Relaxed structures: Fm-3m Au(111) on R-3m KLaO2(10-14)

15 cells of Au(111) on 4 of KLaO2(10-14), with [13-4] along [4-40-1]; the film is strained by +1.9% and −0.7% in the plane and −0.9% along its normal. The learned potential PET-MAD placed the film on the substrate, for up to three pairs of terminations. DFT then relaxed up to 6 Å on each side of the interface, with the rest of the substrate held and the rest of the film rigid, and the same atoms of each slab alone.

The interface (Au75K28La28O56), relaxed in r2SCAN+rVV10:
187
Lattice="7.4066 7.5034 0 -7.4066 7.5034 0 0 0 43.2" pbc="T T F"
K -3.699 4.115 7.312
K 0.004 4.115 7.312
K 3.707 4.115 7.312
K 0.004 11.619 7.312
O -5.557 6.309 7.407
O -1.853 6.309 7.407
O 1.85 6.309 7.407
O 5.553 6.309 7.407
La -0.001 0.26 7.472
La -3.704 7.763 7.472
La -0.001 7.763 7.472
La 3.703 7.763 7.472
O -1.853 1.926 7.657
O 1.851 1.926 7.657
O -1.853 9.43 7.657
O 1.851 9.43 7.657
O 0.002 0.546 9.807
O -3.701 8.05 9.807
O 0.002 8.05 9.807
O 3.705 8.05 9.807
La -1.855 2.17 10.012
La 1.849 2.17 10.012
La -1.855 9.673 10.012
La 1.848 9.673 10.012
K -5.553 5.883 10.073
K -1.85 5.883 10.073
K 1.853 5.883 10.073
K 5.556 5.883 10.073
O -0.001 3.742 10.253
O -3.704 11.245 10.253
O -0.001 11.245 10.253
O 3.702 11.245 10.253
O -1.852 2.35 12.488
O 1.852 2.35 12.488
O -1.852 9.854 12.488
O 1.852 9.853 12.488
K 0 0.193 12.683
La -3.703 3.944 12.683
La 0 3.944 12.683
La 3.703 3.944 12.683
K -3.703 7.696 12.683
K 0 7.696 12.683
K 3.703 7.696 12.683
La 0 11.448 12.683
O -1.852 5.538 12.878
O 1.852 5.538 12.878
O -1.852 13.042 12.878
O 1.852 13.042 12.878
O -3.703 4.178 15.123
O 0 4.178 15.123
O 3.703 4.178 15.123
O 0 11.681 15.123
K -1.852 2.02 15.318
K 1.852 2.02 15.318
La -5.555 5.772 15.318
La -1.852 5.772 15.318
La 1.852 5.772 15.318
La 5.555 5.772 15.318
K -1.852 9.524 15.318
K 1.852 9.524 15.318
O -3.703 7.366 15.514
O 0 7.366 15.514
O 3.703 7.366 15.514
O 0 14.87 15.514
O -5.555 6.005 17.758
O -1.852 6.005 17.758
O 1.852 6.005 17.758
O 5.555 6.005 17.758
La 0 0.096 17.954
K -3.703 3.848 17.954
K 0 3.848 17.954
K 3.703 3.848 17.954
La -3.703 7.6 17.954
La 0 7.6 17.954
La 3.703 7.6 17.954
K 0 11.351 17.954
O -5.555 9.194 18.149
O -1.852 9.194 18.149
O 1.852 9.194 18.149
O 5.555 9.194 18.149
O 0.013 0.289 20.413
O -3.702 7.812 20.402
O 0.005 7.829 20.388
O 3.719 7.81 20.397
K 1.86 5.642 20.549
La -1.839 1.896 20.606
La 1.86 1.896 20.611
K -1.843 5.65 20.582
K -5.538 5.662 20.647
K 5.564 5.666 20.646
La -1.846 9.398 20.609
La 1.866 9.394 20.605
O 0.01 3.497 20.832
O -3.67 11.027 20.875
O 3.698 11.026 20.881
O 0.014 11.057 20.935
O 1.874 9.595 22.947
O -1.823 2.111 22.959
O 1.874 2.129 22.975
O -1.848 9.618 22.956
O 1.895 5.203 23.138
La 0.022 3.754 23.213
O -1.88 5.202 23.217
K -3.605 7.419 23.301
K 0.043 7.369 23.284
K 3.638 7.415 23.318
La 0.021 11.075 23.302
La -3.74 11.197 23.253
La 3.776 11.159 23.262
K -0.005 14.956 23.308
O -1.747 12.709 23.702
O 1.85 12.694 23.702
Au -1.382 12.756 25.936
Au 1.783 12.757 25.925
Au 1.77 2.673 26.219
Au -2.606 5.19 26.202
Au -1.193 2.685 26.255
Au 0.291 5.195 26.314
Au 3.157 5.194 26.302
Au -1.201 7.679 26.338
Au 1.765 7.692 26.329
Au -2.687 10.145 26.287
Au 3.243 10.18 26.34
Au -7.131 7.748 26.373
Au -4.157 7.706 26.38
Au 4.712 7.749 26.351
Au 0.275 10.141 26.361
Au 0.288 13.383 28.444
Au -2.663 3.503 28.639
Au 0.298 3.477 28.64
Au 3.244 3.486 28.638
Au -4.217 5.926 28.567
Au 4.797 5.959 28.592
Au -1.216 11.005 28.606
Au 1.764 10.995 28.626
Au -1.222 5.977 28.664
Au 1.777 5.987 28.685
Au -5.646 8.467 28.693
Au -2.68 8.483 28.694
Au 0.283 8.485 28.696
Au 3.255 8.485 28.696
Au 6.22 8.479 28.693
Au 0.29 1.819 30.974
Au -4.154 4.32 30.974
Au -1.192 4.32 30.974
Au 1.771 4.32 30.974
Au -5.636 6.821 30.974
Au -2.673 6.821 30.974
Au 0.29 6.821 30.974
Au 3.252 6.821 30.974
Au 6.215 6.821 30.974
Au -4.154 9.322 30.974
Au -1.192 9.322 30.974
Au 1.771 9.322 30.974
Au 4.734 9.322 30.974
Au -2.673 11.823 30.974
Au 0.29 11.823 30.974
Au -1.19 2.643 33.322
Au 1.772 2.643 33.322
Au -2.672 5.144 33.322
Au 0.291 5.144 33.322
Au 3.254 5.144 33.322
Au -7.115 7.645 33.322
Au -4.153 7.645 33.322
Au -1.19 7.645 33.322
Au 1.772 7.645 33.322
Au 4.735 7.645 33.322
Au -2.672 10.146 33.322
Au 0.291 10.146 33.322
Au 3.254 10.146 33.322
Au -1.19 12.647 33.322
Au 1.772 12.647 33.322
Au -2.67 3.473 35.724
Au 0.293 3.473 35.724
Au 3.256 3.473 35.724
Au -4.151 5.974 35.724
Au -1.188 5.974 35.724
Au 1.774 5.974 35.724
Au 4.737 5.974 35.724
Au -5.632 8.476 35.724
Au -2.67 8.476 35.724
Au 0.293 8.476 35.724
Au 3.256 8.476 35.724
Au 6.218 8.476 35.724
Au -1.188 10.977 35.724
Au 1.774 10.977 35.724
Au 0.293 13.478 35.724

The strained slab of Fm-3m Au(111) alone (Au75), relaxed in r2SCAN+rVV10:
75
Lattice="7.4066 7.5034 0 -7.4066 7.5034 0 0 0 23.04" pbc="T T F"
Au -1.15 2.579 6.82
Au 1.813 2.58 6.82
Au -2.632 5.08 6.82
Au 0.33 5.08 6.82
Au 3.293 5.081 6.82
Au -7.076 7.583 6.82
Au -4.114 7.581 6.82
Au -1.151 7.581 6.82
Au 1.811 7.582 6.82
Au 4.774 7.582 6.821
Au -2.632 10.083 6.82
Au 0.329 10.083 6.821
Au 3.292 10.083 6.821
Au -1.151 12.585 6.821
Au 1.811 12.584 6.82
Au -2.633 3.402 9.199
Au 0.33 3.402 9.199
Au 3.292 3.403 9.199
Au -4.114 5.904 9.199
Au -1.152 5.903 9.199
Au 1.81 5.903 9.199
Au 4.773 5.904 9.199
Au -5.595 8.405 9.199
Au -2.633 8.405 9.199
Au 0.329 8.405 9.199
Au 3.291 8.405 9.199
Au 6.255 8.404 9.199
Au -1.152 10.906 9.199
Au 1.811 10.906 9.199
Au 0.33 13.407 9.199
Au 0.33 1.734 11.526
Au -4.114 4.235 11.526
Au -1.151 4.235 11.526
Au 1.811 4.235 11.526
Au -5.595 6.736 11.526
Au -2.633 6.736 11.526
Au 0.33 6.736 11.526
Au 3.293 6.736 11.526
Au 6.255 6.736 11.526
Au -4.114 9.238 11.526
Au -1.151 9.237 11.526
Au 1.811 9.238 11.526
Au 4.774 9.238 11.526
Au -2.633 11.739 11.526
Au 0.33 11.739 11.526
Au -1.15 2.558 13.874
Au 1.813 2.558 13.874
Au -2.631 5.059 13.874
Au 0.331 5.059 13.874
Au 3.294 5.059 13.874
Au -7.075 7.56 13.874
Au -4.113 7.56 13.874
Au -1.15 7.56 13.874
Au 1.813 7.56 13.874
Au 4.775 7.56 13.874
Au -2.631 10.061 13.874
Au 0.331 10.061 13.874
Au 3.294 10.061 13.874
Au -1.15 12.562 13.874
Au 1.813 12.562 13.874
Au -2.629 3.389 16.276
Au 0.333 3.389 16.276
Au 3.296 3.389 16.276
Au -4.111 5.89 16.276
Au -1.148 5.89 16.276
Au 1.815 5.89 16.276
Au 4.777 5.89 16.276
Au -5.592 8.391 16.276
Au -2.629 8.391 16.276
Au 0.333 8.391 16.276
Au 3.296 8.391 16.276
Au 6.259 8.391 16.276
Au -1.148 10.892 16.276
Au 1.815 10.892 16.276
Au 0.333 13.393 16.276
